Relaxed structures from a DFT study of interstitial H near the interface of Hf0.5Zr0.5O2/SiO2 on Si(001)

They can include metastable forms and reference structures, such as a clean host or a free molecule. Learned potentials proposed many of the starting structures, and made any amorphous part.

A periodic cell (H5Hf17O130Si122Zr16, charge -1), relaxed in r2SCAN:
290
Lattice="10.8885 0 0 0 10.8885 0 1.0861 -0.355 38.0228" pbc="T T T"
O 2.866 2.707 0.186
O 8.312 8.075 0.197
Si 9.453 9.234 0.249
Si 4.046 3.833 0.296
Si 1.608 1.698 0.427
Si 7.197 6.918 0.436
Si 2.007 7.026 0.359
Si 4.11 9.368 0.417
Si 7.51 1.766 0.549
Si 9.185 3.549 0.591
Si 0.241 8.121 1.531
Si 2.838 0.025 1.627
Si 8.485 -0.008 1.704
Si 5.686 2.754 1.657
Si 3.03 5.444 1.716
Si 5.644 8.153 1.715
Si 0.103 2.737 1.846
Si 8.303 5.354 1.778
Si 4.281 1.356 2.983
Si 9.78 6.768 2.984
Si 1.529 9.503 2.997
Si 7.034 9.54 3.031
Si 1.561 4.135 3.065
Si 4.346 6.785 3.121
Si 9.783 1.27 3.188
Si 6.932 4.081 3.159
Si 5.636 -0.002 4.382
Si 2.932 2.72 4.376
Si 8.354 2.684 4.442
Si 0.213 5.468 4.434
Si 8.406 8.143 4.362
Si 2.916 8.168 4.386
Si 5.647 5.448 4.531
Si 0.259 10.816 4.491
Si 6.985 1.339 5.784
Si 1.609 1.353 5.789
Si 4.254 4.063 5.804
Si 9.738 4.071 5.778
Si 1.569 6.823 5.782
Si 7.061 6.817 5.805
Si 4.288 9.522 5.767
Si 9.736 9.477 5.795
Si 8.367 -0.023 7.12
Si 0.22 2.711 7.138
Si 5.641 2.71 7.142
Si 2.912 5.453 7.141
Si 5.667 8.172 7.143
Si 2.956 0.001 7.164
Si 8.397 5.432 7.168
Si 0.209 8.141 7.167
Si 9.721 1.344 8.485
Si 4.317 1.365 8.534
Si 1.565 4.098 8.504
Si 7.003 4.065 8.505
Si 4.298 6.793 8.5
Si 9.748 6.791 8.546
Si 1.573 9.513 8.506
Si 7.031 9.53 8.516
Si 11.063 -0.035 9.842
Si 5.698 0.012 9.882
Si 8.354 2.693 9.864
Si 2.959 2.77 9.854
Si 5.653 5.431 9.873
Si 11.102 5.428 9.9
Si 2.955 8.166 9.867
Si 8.373 8.161 9.893
Si 1.564 1.367 11.094
Si 9.687 4.069 11.216
Si 1.591 6.809 11.233
Si 6.993 6.8 11.241
Si 4.356 9.525 11.213
Si 7.033 1.348 11.304
Si 4.323 4.094 11.291
Si 9.713 9.525 11.284
Si 2.97 0.073 12.426
Si 11.066 2.644 12.46
Si 8.341 5.445 12.601
Si 2.972 5.508 12.626
Si 5.684 8.173 12.648
Si 11.118 8.164 12.599
Si 8.338 -0.047 12.716
Si 5.686 2.721 12.681
Si 1.538 4.033 13.735
Si 1.671 9.598 13.778
Si 4.286 1.304 13.952
Si 9.787 1.316 13.961
Si 9.739 6.804 13.95
Si 7.015 4.11 14.068
Si 4.258 6.917 14.072
Si 7.009 9.472 14.172
Si 2.637 2.516 15.096
Si 10.946 5.177 15.097
Si 0.565 0.18 15.2
Si 8.732 2.957 15.234
Si 5.851 5.768 15.345
Si 3.286 8.774 15.257
Si 5.106 10.396 15.262
Si 8.254 7.842 15.482
O 1.576 1.39 15.627
O 9.854 4.077 15.7
O 7.073 6.76 15.787
H 0.854 5.811 16.17
O 3.072 3.323 16.435
O 8.195 2.188 16.571
O 11.219 10.259 16.608
H 5.386 -0.057 16.661
O 5.093 5.445 16.748
O 2.51 8.671 16.727
O 8.933 8.114 16.956
Si 1.306 9.38 17.589
O 6.505 3.62 17.875
Si 2.602 3.389 17.988
O 10.04 5.934 17.99
Si 7.866 2.759 18.058
O 1.08 3.996 18.083
Si 5.321 4.687 18.156
Si 9.798 7.524 18.216
O 11.243 8.254 18.25
O 9.243 3.501 18.532
O 2.676 1.909 18.605
O 3.84 4.218 18.659
Si 10.52 4.527 18.668
O 1.984 10.278 18.746
O 7.407 1.587 19.041
O 5.943 5.618 19.319
Si 2.08 0.781 19.591
O 9.008 7.777 19.631
O 0.573 1.288 19.938
O 6.638 10.145 20.029
O 10.767 4.803 20.227
Si 7.515 0.61 20.318
O 9.116 0.316 20.443
Si 6.401 5.27 20.842
O 2.948 0.627 20.934
Si 10.375 1.072 21.094
O 7.855 4.622 21.082
Si 9.228 8.064 21.225
Hf 6.007 8.879 21.389
O 5.314 4.226 21.48
O 6.398 6.753 21.516
O 10.433 9.012 21.518
O 7.092 1.261 21.72
O 3.286 5.811 21.706
O 10.032 2.469 21.91
Zr 9.755 4.529 21.858
O 4.147 8.298 21.892
O 9.367 6.668 22.093
O 7.904 8.666 22.059
O 2.899 3.189 22.218
O 1.563 7.725 22.191
Si 3.923 4.423 22.252
O 10.989 0.323 22.393
Si 3.038 7.239 22.412
O 5.382 10.365 22.641
Hf 3.195 1.1 22.859
O 11.335 4.838 23.185
Zr 0.691 9.27 23.15
O 2.576 10.02 23.332
Zr 7.627 6.717 23.38
Hf 6.592 0.917 23.627
O 4.93 2.03 23.662
O 1.605 1.86 23.768
O 6.491 5.093 23.832
O 3.86 4.669 23.902
Hf 10.445 1.596 24.007
O 8.889 4.93 23.96
O 8.425 2.025 24.051
O 3.367 7.271 24.082
O 5.9 7.7 24.06
Hf 1.881 3.867 24.239
Zr 4.438 9.271 24.197
O 11.496 7.87 24.715
O 10.623 -0.207 24.807
Zr 10.456 6.057 24.813
O 8.768 7.514 24.85
Hf 5.073 5.999 25.022
O 6.265 10.201 24.954
O 3.735 0.39 25.114
Zr 7.535 3.676 25.072
O 11.006 3.13 25.315
O 1.426 5.52 25.52
O 6.605 1.725 25.631
Zr 4.573 2.27 25.882
O 5.612 4.093 25.948
O 2.721 3.054 25.965
Hf 2.167 7.37 26.067
O 3.723 8.815 26.103
O 6.747 6.307 26.334
O 3.791 6.102 26.543
O 8.633 9.785 26.615
O 9.82 6.029 26.688
Zr 6.819 -0.225 26.86
O 1.464 0.831 26.887
Hf 8.313 7.618 26.862
O 1.262 9.161 26.932
Hf 10.527 10.504 26.865
O 8.038 3.792 26.953
Zr 3.017 10.514 26.985
O 9.94 1.527 27.157
Hf 0.912 2.76 27.238
O 4.747 0.856 27.428
O 6.533 8.794 27.631
Zr 6.511 4.917 27.946
O 1.923 6.932 28.109
O 9.953 7.941 28.151
O 7.328 1.141 28.289
O 10.396 3.962 28.319
O 4.9 3.582 28.385
O 2.237 3.83 28.379
Zr 3.361 5.522 28.538
Hf 8.878 2.552 28.554
O 8.012 6.214 28.601
Hf 9.931 5.886 28.865
O 5.232 6.396 28.88
O 10.626 10.364 28.941
O 2.76 9.756 28.959
Zr 11.708 8.54 29.072
Zr 5.678 1.919 29.317
O 0.985 1.875 29.389
O 7.268 3.512 29.437
Hf 5.792 8.31 29.469
O 5.445 10.442 29.72
O 3.788 1.502 29.987
Hf 2.416 2.975 30.239
O 11.083 6.922 30.217
O 9.334 1.882 30.379
O 3.056 5.116 30.441
O 7.397 8.178 30.46
Hf 3.646 10.368 30.589
Zr 10.892 0.527 30.679
O 9.503 4.696 30.889
O 4.398 8.455 30.95
O 0.886 9.354 30.989
O 5.839 2.567 31.36
O 1.101 3.795 31.564
O 1.974 0.891 31.685
Zr 7.895 3.369 31.743
O 6.865 5.183 31.855
Si 10.619 4.497 32.026
Si 7.685 8.394 32.032
O 3.459 3.354 32.172
Hf 11.132 7.857 32.228
O 2.373 7.249 32.329
O 9.135 7.814 32.333
O 9.901 0.057 32.391
O 7.464 9.944 32.375
Zr 2.539 5.216 32.523
Si 4.813 2.622 32.616
O 7.77 1.631 32.72
O 11.223 5.811 32.738
O 3.227 9.866 32.761
O 6.415 7.671 32.853
Si 8.417 0.21 33.01
O 4.284 1.131 33.012
Hf 4.043 7.985 33.037
Si 2.765 0.503 33.068
O 10.034 3.422 33.123
O 4.663 5.985 33.066
Si 6.322 5.993 33.099
H 7.82 3.879 33.478
O 5.383 3.374 33.946
O 11.205 8.701 34.028
O 1.946 0.784 34.401
O 2.428 5.212 34.5
O 7.159 5.904 34.514
O 8.268 0.003 34.641
Si 10.05 3.395 34.78
O 3.379 7.653 34.905
O 11.579 2.902 35.235
O 9.613 4.872 35.278
O 9.259 7.437 35.322
O 8.937 2.404 35.372
Si 10.748 8.115 35.444
Si 1.993 1.939 35.549
O 3.525 2.51 35.475
Si 5.143 2.81 35.46
Si 8.47 6.027 35.473
Si 2.435 6.465 35.516
Si 7.857 1.217 35.619
O 6.259 1.612 35.577
O 11.814 6.968 35.855
O 5.459 3.799 36.728
O 10.788 9.21 36.685
O 1.899 1.213 37.006
O 2.888 5.886 36.978
O 7.877 5.95 37.001
O 8.131 0.754 37.146
H 5.838 9.596 37.232
H 10.761 3.651 37.3
O 4.104 7.887 37.973

A periodic cell (H5Hf17O130Si122Zr16, charge -1), relaxed in r2SCAN:
290
Lattice="10.8885 0 0 0 10.8885 0 1.0861 -0.355 38.0228" pbc="T T T"
O 2.898 2.702 0.18
O 8.416 8.178 0.248
Si 4.071 3.836 0.271
Si 2.085 7.025 0.342
Si 9.576 9.321 0.314
Si 1.649 1.684 0.437
Si 4.176 9.382 0.415
Si 7.331 6.987 0.469
Si 7.582 1.803 0.582
Si 9.272 3.56 0.629
Si 0.333 8.131 1.546
Si 2.904 0.032 1.637
Si 5.735 2.785 1.647
Si 3.091 5.45 1.717
Si 5.715 8.174 1.716
Si 8.55 0.035 1.751
Si 8.399 5.387 1.796
Si 0.174 2.735 1.882
Si 4.344 1.375 2.983
Si 9.866 6.791 3.006
Si 1.606 9.511 3.014
Si 7.096 9.56 3.046
Si 1.629 4.147 3.078
Si 4.415 6.795 3.115
Si 9.846 1.294 3.233
Si 6.995 4.109 3.15
Si 5.693 0.015 4.389
Si 2.994 2.73 4.385
Si 2.988 8.174 4.395
Si 8.469 8.158 4.372
Si 8.405 2.712 4.455
Si 0.282 5.478 4.451
Si 5.71 5.462 4.533
Si 0.322 10.818 4.508
Si 1.666 1.364 5.798
Si 7.038 1.357 5.791
Si 4.314 4.077 5.808
Si 9.791 4.091 5.79
Si 1.634 6.835 5.793
Si 7.117 6.832 5.81
Si 4.347 9.536 5.775
Si 9.792 9.488 5.808
Si 8.417 -0.01 7.125
Si 0.268 2.719 7.143
Si 5.69 2.722 7.149
Si 2.968 5.461 7.148
Si 5.72 8.183 7.149
Si 3.006 0.009 7.172
Si 8.446 5.446 7.177
Si 0.262 8.147 7.174
Si 4.363 1.375 8.537
Si 9.768 1.354 8.491
Si 1.612 4.107 8.506
Si 7.049 4.077 8.511
Si 4.346 6.803 8.506
Si 1.619 9.522 8.512
Si 7.079 9.542 8.519
Si 9.794 6.802 8.553
Si 11.103 -0.029 9.847
Si 5.739 0.02 9.882
Si 8.393 2.699 9.866
Si 2.999 2.776 9.856
Si 5.694 5.437 9.878
Si 11.142 5.432 9.9
Si 2.995 8.172 9.87
Si 8.415 8.17 9.896
Si 1.601 1.375 11.097
Si 9.723 4.077 11.215
Si 1.625 6.814 11.233
Si 7.031 6.809 11.242
Si 4.392 9.535 11.211
Si 7.067 1.355 11.305
Si 4.358 4.099 11.293
Si 9.748 9.531 11.288
Si 3.004 0.079 12.427
Si 11.094 2.648 12.458
Si 8.373 5.45 12.599
Si 3 5.508 12.625
Si 5.713 8.179 12.643
Si 11.147 8.162 12.6
Si 8.365 -0.045 12.715
Si 5.715 2.722 12.682
Si 1.56 4.037 13.734
Si 1.699 9.601 13.77
Si 4.313 1.309 13.959
Si 9.81 1.322 13.956
Si 9.764 6.807 13.955
Si 7.04 4.117 14.061
Si 4.281 6.925 14.061
Si 7.028 9.478 14.169
Si 2.65 2.512 15.092
Si 10.967 5.176 15.102
Si 0.582 0.175 15.187
Si 8.75 2.96 15.229
Si 5.864 5.77 15.332
Si 3.303 8.773 15.256
Si 5.125 10.396 15.269
Si 8.262 7.844 15.472
O 1.596 1.379 15.624
O 9.876 4.073 15.704
O 7.084 6.759 15.787
H 0.875 5.806 16.177
O 3.061 3.325 16.434
O 8.192 2.188 16.556
O 11.22 10.243 16.585
H 5.411 -0.062 16.667
O 5.084 5.442 16.724
O 2.511 8.656 16.719
O 8.933 8.126 16.946
Si 1.3 9.365 17.572
O 6.48 3.611 17.852
Si 7.842 2.752 18.039
Si 2.579 3.388 17.982
O 10.022 5.931 17.971
O 1.057 3.993 18.081
Si 5.298 4.681 18.13
Si 9.787 7.521 18.202
O 11.235 8.245 18.243
O 9.213 3.499 18.526
O 2.651 1.91 18.603
O 3.818 4.222 18.646
Si 10.493 4.523 18.655
O 1.973 10.272 18.725
O 7.374 1.578 19.016
O 5.917 5.612 19.294
Si 2.047 0.773 19.571
O 8.979 7.765 19.609
O 11.422 1.268 19.91
O 6.59 10.133 19.996
O 10.726 4.803 20.216
Si 7.472 0.593 20.289
O 9.072 0.298 20.416
Si 6.345 5.255 20.822
O 2.907 0.611 20.917
Si 10.332 1.056 21.064
O 7.795 4.605 21.073
Si 9.17 8.047 21.206
O 5.251 4.212 21.449
Hf 5.947 8.865 21.352
O 6.331 6.735 21.5
O 10.367 9.001 21.512
O 7.044 1.24 21.692
O 3.222 5.797 21.674
Zr 9.698 4.516 21.834
O 9.982 2.453 21.879
O 4.088 8.281 21.87
O 7.839 8.648 22.028
O 9.302 6.652 22.072
O 2.831 3.175 22.186
Si 3.857 4.408 22.216
O 1.5 7.71 22.166
O 10.946 0.31 22.365
Si 2.975 7.224 22.385
O 5.338 10.337 22.615
Hf 3.123 1.084 22.839
Zr 11.518 9.252 23.134
O 11.269 4.839 23.16
O 2.516 10 23.303
Zr 7.56 6.698 23.354
Hf 6.534 0.898 23.596
O 4.868 2.007 23.622
O 1.535 1.853 23.739
O 6.426 5.074 23.815
O 3.796 4.652 23.867
O 8.823 4.913 23.941
Hf 10.38 1.58 23.976
O 8.362 2.018 24.02
O 5.835 7.679 24.047
O 3.302 7.249 24.056
Hf 1.812 3.859 24.202
Zr 4.373 9.25 24.169
O 11.428 7.848 24.697
O 10.56 -0.225 24.773
Zr 10.384 6.038 24.801
O 8.698 7.5 24.822
O 6.187 10.191 24.938
Hf 4.995 5.981 24.994
O 3.659 0.376 25.078
Zr 7.467 3.662 25.05
O 10.936 3.123 25.279
O 1.355 5.499 25.505
O 6.541 1.717 25.592
Zr 4.5 2.25 25.824
O 2.656 3.038 25.914
O 5.542 4.076 25.919
Hf 2.097 7.351 26.056
O 3.653 8.801 26.077
O 6.666 6.298 26.321
O 3.722 6.083 26.524
O 8.559 9.782 26.569
O 9.725 6.011 26.669
Zr 6.746 -0.236 26.839
Hf 8.246 7.617 26.831
Hf 10.457 10.48 26.832
O 1.388 0.82 26.865
O 1.191 9.146 26.904
O 7.95 3.779 26.952
Zr 2.939 10.497 26.962
O 9.861 1.513 27.096
Hf 0.847 2.748 27.201
O 4.665 0.854 27.387
O 6.494 8.781 27.626
Zr 6.432 4.933 27.911
O 1.832 6.898 28.084
O 9.875 7.939 28.106
O 7.237 1.163 28.236
O 2.209 3.722 28.336
O 10.327 3.964 28.292
O 4.856 3.603 28.373
Hf 8.821 2.535 28.482
Zr 3.271 5.464 28.515
O 7.922 6.234 28.603
Hf 9.853 5.891 28.861
O 5.146 6.364 28.889
O 2.666 9.756 28.931
O 10.524 10.358 28.9
Zr 11.622 8.533 29.059
Zr 5.547 1.888 29.266
O 11.702 1.872 29.375
O 7.223 3.51 29.466
Hf 5.777 8.267 29.467
O 5.4 10.461 29.678
O 3.657 1.509 29.925
O 10.969 6.955 30.203
Hf 2.235 2.964 30.277
O 9.172 1.897 30.355
O 2.738 5.073 30.356
Hf 3.595 10.37 30.544
O 7.297 8.159 30.596
Zr 10.801 0.502 30.656
O 4.342 8.45 30.84
O 9.399 4.713 30.873
O 11.652 9.394 30.954
O 5.749 2.525 31.299
Zr 7.801 3.289 31.517
O 1.852 0.899 31.683
O 0.908 3.721 31.653
O 3.374 3.354 32.116
Si 10.48 4.553 32.069
Si 7.609 8.387 32.167
O 9.751 0.069 32.328
O 6.927 4.885 32.312
Hf 11.089 7.937 32.286
O 2.204 7.34 32.355
O 9.093 7.918 32.443
Zr 2.465 5.281 32.489
O 4.339 5.981 32.506
O 7.313 9.941 32.527
Si 4.717 2.612 32.568
O 3.177 9.831 32.621
O 7.716 1.719 32.735
O 11.097 5.878 32.727
O 4.202 1.108 32.923
Hf 4.051 7.861 32.895
Si 8.311 0.252 33.026
Si 2.704 0.435 33.018
O 6.437 7.52 33.002
O 9.765 3.621 33.235
Si 6.584 5.899 33.521
O 5.353 3.269 33.915
O 11.295 8.881 34.043
O 1.981 0.648 34.421
O 7.965 5.864 34.38
O 2.409 5.234 34.497
H 5.572 5.685 34.538
O 8.314 0.134 34.661
O 3.664 7.551 34.839
Si 10.099 3.432 34.858
O 11.566 2.739 35.167
O 8.827 2.607 35.42
Si 5.115 2.773 35.449
Si 2.001 1.827 35.54
O 3.509 2.449 35.465
O 10.061 4.894 35.548
Si 2.633 6.475 35.495
O 9.608 7.528 35.507
Si 11.024 8.316 35.513
O 6.255 1.604 35.63
Si 8.938 6.08 35.611
Si 7.87 1.31 35.669
O 1.264 7.242 35.909
O 5.438 3.799 36.692
O 10.982 9.378 36.78
O 1.92 1.168 37.029
O 3.032 5.855 36.966
O 8.097 6.002 37.017
O 8.221 0.811 37.164
H 5.903 9.619 37.235
H 10.901 3.588 37.339
O 4.171 7.9 37.969

A periodic cell (H5Hf17O130Si122Zr16, charge +1), relaxed in r2SCAN:
290
Lattice="10.8885 0 0 0 10.8885 0 1.0861 -0.355 38.0228" pbc="T T T"
O 2.868 2.73 0.122
O 8.321 8.118 0.184
Si 4.045 3.858 0.298
Si 9.469 9.27 0.271
Si 1.612 1.732 0.436
Si 2.02 7.058 0.391
Si 4.116 9.393 0.433
Si 7.201 6.987 0.519
Si 9.199 3.589 0.644
Si 7.541 1.815 0.65
Si 2.842 0.056 1.631
Si 0.254 8.156 1.551
Si 8.51 0.014 1.749
Si 5.678 2.791 1.679
Si 3.044 5.47 1.73
Si 8.318 5.403 1.812
Si 5.643 8.209 1.767
Si 0.127 2.771 1.872
Si 4.28 1.384 2.998
Si 9.797 6.808 3.013
Si 1.54 9.538 3.014
Si 1.579 4.168 3.088
Si 4.356 6.81 3.145
Si 7.047 9.58 3.074
Si 9.809 1.301 3.217
Si 6.94 4.117 3.177
Si 5.642 0.037 4.405
Si 2.942 2.748 4.397
Si 2.923 8.196 4.401
Si 8.418 8.174 4.391
Si 8.364 2.715 4.455
Si 0.228 5.501 4.454
Si 0.277 10.843 4.517
Si 5.659 5.478 4.554
Si 1.622 1.382 5.81
Si 6.995 1.375 5.8
Si 4.264 4.091 5.821
Si 9.747 4.102 5.79
Si 7.071 6.846 5.825
Si 1.579 6.856 5.799
Si 9.748 9.508 5.815
Si 4.296 9.551 5.78
Si 8.374 0.008 7.132
Si 0.226 2.739 7.15
Si 2.966 0.027 7.179
Si 5.65 2.741 7.156
Si 2.921 5.482 7.152
Si 8.406 5.459 7.181
Si 0.217 8.169 7.182
Si 5.673 8.201 7.156
Si 4.328 1.39 8.542
Si 9.728 1.373 8.494
Si 1.573 4.126 8.51
Si 7.011 4.094 8.516
Si 4.305 6.82 8.51
Si 1.581 9.54 8.517
Si 7.038 9.559 8.522
Si 9.756 6.818 8.556
Si 11.067 -0.01 9.848
Si 5.706 0.037 9.888
Si 8.358 2.718 9.87
Si 2.966 2.795 9.855
Si 5.659 5.457 9.88
Si 11.109 5.454 9.904
Si 2.961 8.191 9.874
Si 8.379 8.189 9.896
Si 1.572 1.392 11.093
Si 9.693 4.096 11.214
Si 1.594 6.833 11.237
Si 6.999 6.829 11.241
Si 4.362 9.549 11.214
Si 7.038 1.371 11.307
Si 4.328 4.116 11.291
Si 9.716 9.549 11.287
Si 2.977 0.097 12.421
Si 11.069 2.667 12.452
Si 2.974 5.526 12.623
Si 8.349 5.475 12.594
Si 5.688 8.196 12.648
Si 11.119 8.186 12.6
Si 8.339 -0.025 12.718
Si 5.689 2.741 12.678
Si 1.537 4.053 13.728
Si 1.677 9.621 13.768
Si 4.29 1.322 13.951
Si 9.794 1.34 13.951
Si 7.022 4.136 14.05
Si 9.741 6.829 13.954
Si 4.261 6.933 14.062
Si 7.006 9.497 14.174
Si 2.633 2.527 15.079
Si 10.95 5.198 15.092
Si 0.568 0.2 15.186
Si 8.74 2.988 15.209
Si 3.286 8.783 15.242
Si 5.856 5.783 15.326
Si 5.1 10.412 15.266
Si 8.242 7.863 15.475
O 1.579 1.405 15.639
O 9.859 4.099 15.712
O 7.065 6.779 15.795
H 0.858 5.828 16.168
O 3.072 3.349 16.416
O 8.18 2.217 16.541
O 11.206 10.261 16.588
H 5.376 -0.043 16.667
O 5.102 5.432 16.732
O 2.494 8.653 16.709
O 8.911 8.132 16.964
Si 1.289 9.368 17.551
O 6.48 3.596 17.925
Si 7.858 2.754 18.029
Si 2.592 3.402 17.957
O 10.021 5.938 17.983
O 1.066 3.995 18.073
Si 5.301 4.681 18.135
Si 9.784 7.529 18.197
O 11.226 8.261 18.251
O 9.224 3.5 18.539
O 2.67 1.919 18.574
Si 10.504 4.524 18.63
O 3.819 4.23 18.655
O 1.974 10.268 18.714
O 7.443 1.545 18.995
O 5.914 5.621 19.311
Si 2.063 0.778 19.521
O 9 7.754 19.635
O 11.448 1.286 19.899
O 6.643 10.117 19.994
O 10.748 4.796 20.205
Si 7.519 0.583 20.27
O 9.112 0.274 20.461
Si 6.363 5.238 20.816
O 2.93 0.616 20.877
Si 10.38 1.05 21.059
O 7.821 4.612 21.096
Si 9.202 8.031 21.222
Hf 5.989 8.835 21.313
O 5.291 4.182 21.465
O 6.342 6.706 21.531
O 10.382 8.996 21.564
O 7.07 1.25 21.667
O 3.265 5.783 21.703
Zr 9.731 4.505 21.801
O 10.025 2.438 21.899
O 4.138 8.269 21.949
O 7.855 8.613 22.04
O 9.351 6.641 22.109
O 2.847 3.173 22.185
Si 3.896 4.386 22.219
O 1.541 7.697 22.194
O 11.034 0.314 22.357
Si 3.014 7.203 22.414
O 5.408 10.299 22.598
Hf 3.137 1.071 22.775
Zr 0.683 9.256 23.135
O 11.302 4.827 23.162
Zr 7.582 6.663 23.348
O 2.577 10.004 23.306
Hf 6.578 0.882 23.549
O 4.885 1.96 23.597
O 1.594 1.844 23.764
O 3.846 4.604 23.886
O 6.456 5.035 23.86
Hf 10.431 1.578 23.954
O 8.409 1.998 24.028
O 8.857 4.9 23.963
O 3.332 7.21 24.091
O 5.87 7.633 24.096
Hf 1.846 3.854 24.191
Zr 4.432 9.219 24.151
O 11.473 7.868 24.721
O 10.627 -0.221 24.787
Zr 10.432 6.057 24.752
O 8.719 7.494 24.823
O 6.246 10.177 24.916
Hf 5.024 5.952 25.018
O 3.708 0.347 25.126
Zr 7.52 3.642 25.053
O 10.983 3.102 25.286
O 1.387 5.497 25.495
O 6.571 1.707 25.568
Zr 4.53 2.237 25.753
O 2.69 3.046 25.943
O 5.586 4.057 25.988
Hf 2.142 7.337 26.058
O 3.704 8.778 26.082
O 6.698 6.312 26.36
O 9.782 6.023 26.643
O 3.761 6.057 26.569
O 8.621 9.78 26.573
Zr 6.822 -0.219 26.787
Hf 8.296 7.617 26.816
Hf 10.532 10.452 26.822
O 1.457 0.81 26.943
O 1.271 9.146 26.932
O 7.992 3.761 26.971
Zr 3.028 10.491 26.961
O 9.932 1.488 27.103
Hf 0.92 2.749 27.17
O 4.71 0.918 27.404
O 6.508 8.828 27.618
Zr 6.479 4.966 27.92
O 1.851 6.868 28.098
O 9.96 7.96 28.079
O 7.275 1.171 28.238
O 10.386 3.944 28.262
Hf 8.881 2.523 28.427
O 2.235 3.75 28.39
O 4.899 3.681 28.52
Zr 3.333 5.477 28.551
O 8.027 6.195 28.598
Hf 9.965 5.9 28.777
O 5.189 6.428 28.921
O 10.596 10.363 28.936
O 2.769 9.703 28.963
Zr 11.703 8.537 29.054
Zr 5.581 1.881 29.248
Hf 5.753 8.353 29.446
O 0.853 1.896 29.471
O 7.297 3.534 29.462
O 5.395 10.491 29.716
O 3.708 1.513 29.96
O 11.042 6.957 30.198
Hf 2.331 2.969 30.287
O 9.172 1.887 30.374
O 2.855 5.101 30.446
O 7.36 8.223 30.449
Hf 3.596 10.37 30.602
Zr 10.869 0.501 30.663
O 9.548 4.679 30.835
O 4.423 8.496 30.99
O 11.771 9.387 30.985
O 5.893 2.461 31.347
Zr 7.913 3.352 31.371
O 1.953 0.877 31.685
O 1.047 3.677 31.773
Si 7.695 8.43 32.008
O 3.541 3.39 32.128
Si 10.58 4.51 32.066
O 7.06 4.982 32.154
Hf 11.159 7.874 32.229
O 2.389 7.222 32.334
O 9.163 7.906 32.284
O 9.894 0.151 32.447
O 7.457 10.001 32.371
Si 4.843 2.585 32.599
Zr 2.526 5.186 32.567
O 11.214 5.83 32.724
O 3.182 9.845 32.783
O 7.825 1.741 32.858
O 6.508 7.636 32.867
O 4.257 1.11 32.971
Hf 4.038 7.978 33.049
Si 8.439 0.174 33.085
Si 2.734 0.486 33.078
O 4.733 5.972 33.055
O 9.754 3.615 33.184
Si 6.375 5.985 33.2
H 8.06 2.235 33.679
O 5.474 3.272 33.943
O 11.182 8.722 34.019
O 1.914 0.793 34.398
O 2.433 5.214 34.524
O 7.192 5.838 34.597
O 8.216 0.029 34.69
Si 9.984 3.447 34.846
O 3.396 7.637 34.9
O 8.718 2.477 35.22
O 11.487 2.87 35.185
O 9.257 7.458 35.322
O 3.481 2.548 35.403
O 9.599 4.888 35.435
Si 1.956 1.949 35.547
Si 5.107 2.791 35.484
Si 2.438 6.473 35.549
Si 10.75 8.143 35.458
Si 8.47 6.071 35.593
Si 7.786 1.202 35.734
O 6.188 1.544 35.654
O 11.812 6.98 35.819
O 5.455 3.81 36.701
O 10.803 9.235 36.685
O 1.879 1.262 37.004
O 2.879 5.909 37.002
O 7.835 6.027 37.08
O 8.226 0.81 37.198
H 5.855 9.61 37.245
H 10.729 3.606 37.307
O 4.125 7.902 37.963
